Relaxed structures: H3OBr

In H3OBr, one O atom in 9 was replaced by N, F or Cl. All runs used one cell of 45 atoms, in which the atoms and the lattice relaxed.

H3OBr (R3m), relaxed in rVV10:
{"group": "R3m", "cell": {"a": 5.065, "c": 8.812}, "sites": [["Br", "3a", 0, 0, 0.546], ["H", "9b", 0.2201, 0.11, 0.9658], ["O", "3a", 0, 0, 0.0055]]}

H3OBr (R3m), relaxed in r2SCAN+D3(BJ)-ATM:
{"group": "R3m", "cell": {"a": 5.031, "c": 8.936}, "sites": [["Br", "3a", 0, 0, 0.5495], ["H", "9b", 0.2191, 0.1096, 0.9654], ["O", "3a", 0, 0, 0.0033]]}

N substituting for O in H3OBr (R3m), 1 in 9, spin-polarized, relaxed in r2SCAN+D3(BJ):
{"group": "P31m", "cell": {"a": 8.722, "c": 8.898}, "sites": [["Br", "1a", 0, 0, 0.5411], ["Br", "2b", "1/3", "2/3", 0.5443], ["Br", "3c", 0, 0.3438, 0.8739], ["Br", "3c", 0, 0.6749, 0.2135], ["H", "3c", 0, 0.1167, 0.0002], ["H", "3c", 0, 0.4477, 0.2971], ["H", "3c", 0, 0.7782, 0.6287], ["H", "6d", 0.1092, 0.3379, 0.2996], ["H", "6d", 0.1092, 0.6684, 0.63], ["H", "6d", 0.2216, 0.56, 0.9606], ["N", "1a", 0, 0, 0.0162], ["O", "2b", "1/3", "2/3", 0.0005], ["O", "3c", 0, 0.3392, 0.3365], ["O", "3c", 0, 0.669, 0.6674]]}

N substituting for O in H3OBr (R3m), 1 in 9, spin-polarized, relaxed in rVV10:
{"group": "P31m", "cell": {"a": 8.788, "c": 8.82}, "sites": [["Br", "1a", 0, 0, 0.5378], ["Br", "2b", "1/3", "2/3", 0.5415], ["Br", "3c", 0, 0.3419, 0.8688], ["Br", "3c", 0, 0.6705, 0.2104], ["H", "3c", 0, 0.1147, 0.0076], ["H", "3c", 0, 0.4445, 0.2971], ["H", "3c", 0, 0.7795, 0.6302], ["H", "6d", 0.1096, 0.6692, 0.63], ["H", "6d", 0.1098, 0.3348, 0.2988], ["H", "6d", 0.2215, 0.5592, 0.9588], ["N", "1a", 0, 0, 0.0314], ["O", "2b", "1/3", "2/3", 0.9999], ["O", "3c", 0, 0.3355, 0.3375], ["O", "3c", 0, 0.6694, 0.6693]]}

N substituting for O in H3OBr (R3m), 1 in 9, spin-polarized, relaxed in r2SCAN+D3(BJ)-ATM:
{"group": "P31m", "cell": {"a": 8.725, "c": 8.958}, "sites": [["Br", "1a", 0, 0, 0.5415], ["Br", "2b", "1/3", "2/3", 0.5449], ["Br", "3c", 0, 0.3441, 0.8745], ["Br", "3c", 0, 0.6751, 0.2135], ["H", "3c", 0, 0.1167, 0], ["H", "3c", 0, 0.4478, 0.2966], ["H", "3c", 0, 0.7782, 0.6288], ["H", "6d", 0.1091, 0.338, 0.2992], ["H", "6d", 0.1092, 0.6684, 0.6303], ["H", "6d", 0.2216, 0.5602, 0.9609], ["N", "1a", 0, 0, 0.0153], ["O", "2b", "1/3", "2/3", 0.0005], ["O", "3c", 0, 0.3394, 0.3359], ["O", "3c", 0, 0.669, 0.6673]]}

Cl substituting for O in H3OBr (R3m), 1 in 9, relaxed in r2SCAN+D3(BJ) (doubtful):
{"group": "P31m", "cell": {"a": 8.873, "c": 9.317}, "sites": [["Br", "1a", 0, 0, 0.5515], ["Br", "2b", "1/3", "2/3", 0.5452], ["Br", "3c", 0, 0.3409, 0.8728], ["Br", "3c", 0, 0.6577, 0.2281], ["Cl", "1a", 0, 0, 0.024], ["H", "3c", 0, 0.1777, 0.9421], ["H", "3c", 0, 0.4353, 0.3065], ["H", "3c", 0, 0.7741, 0.619], ["H", "6d", 0.1081, 0.6662, 0.616], ["H", "6d", 0.1083, 0.328, 0.3039], ["H", "6d", 0.2275, 0.5605, 0.9864], ["O", "2b", "1/3", "2/3", 0.0249], ["O", "3c", 0, 0.3264, 0.3404], ["O", "3c", 0, 0.6654, 0.6532]]}

Cl substituting for O in H3OBr (R3m), 1 in 9, relaxed in rVV10:
{"group": "P31m", "cell": {"a": 8.942, "c": 9.16}, "sites": [["Br", "1a", 0, 0, 0.5508], ["Br", "2b", "1/3", "2/3", 0.5446], ["Br", "3c", 0, 0.3425, 0.8693], ["Br", "3c", 0, 0.6579, 0.2237], ["Cl", "1a", 0, 0, 0.0248], ["H", "3c", 0, 0.1797, 0.9409], ["H", "3c", 0, 0.4358, 0.3059], ["H", "3c", 0, 0.775, 0.6217], ["H", "6d", 0.1085, 0.6667, 0.6178], ["H", "6d", 0.1087, 0.3281, 0.3031], ["H", "6d", 0.2267, 0.5602, 0.9861], ["O", "2b", "1/3", "2/3", 0.0261], ["O", "3c", 0, 0.3265, 0.3415], ["O", "3c", 0, 0.6656, 0.6573]]}

Cl substituting for O in H3OBr (R3m), 1 in 9, relaxed in r2SCAN+D3(BJ)-ATM:
{"group": "P31m", "cell": {"a": 8.872, "c": 9.402}, "sites": [["Br", "1a", 0, 0, 0.5515], ["Br", "2b", "1/3", "2/3", 0.5452], ["Br", "3c", 0, 0.3409, 0.8735], ["Br", "3c", 0, 0.6577, 0.2285], ["Cl", "1a", 0, 0, 0.0237], ["H", "3c", 0, 0.1778, 0.9423], ["H", "3c", 0, 0.4353, 0.3066], ["H", "3c", 0, 0.7741, 0.6187], ["H", "6d", 0.1081, 0.6662, 0.6157], ["H", "6d", 0.1083, 0.3281, 0.304], ["H", "6d", 0.2276, 0.5604, 0.9867], ["O", "2b", "1/3", "2/3", 0.0248], ["O", "3c", 0, 0.3265, 0.3401], ["O", "3c", 0, 0.6653, 0.6526]]}
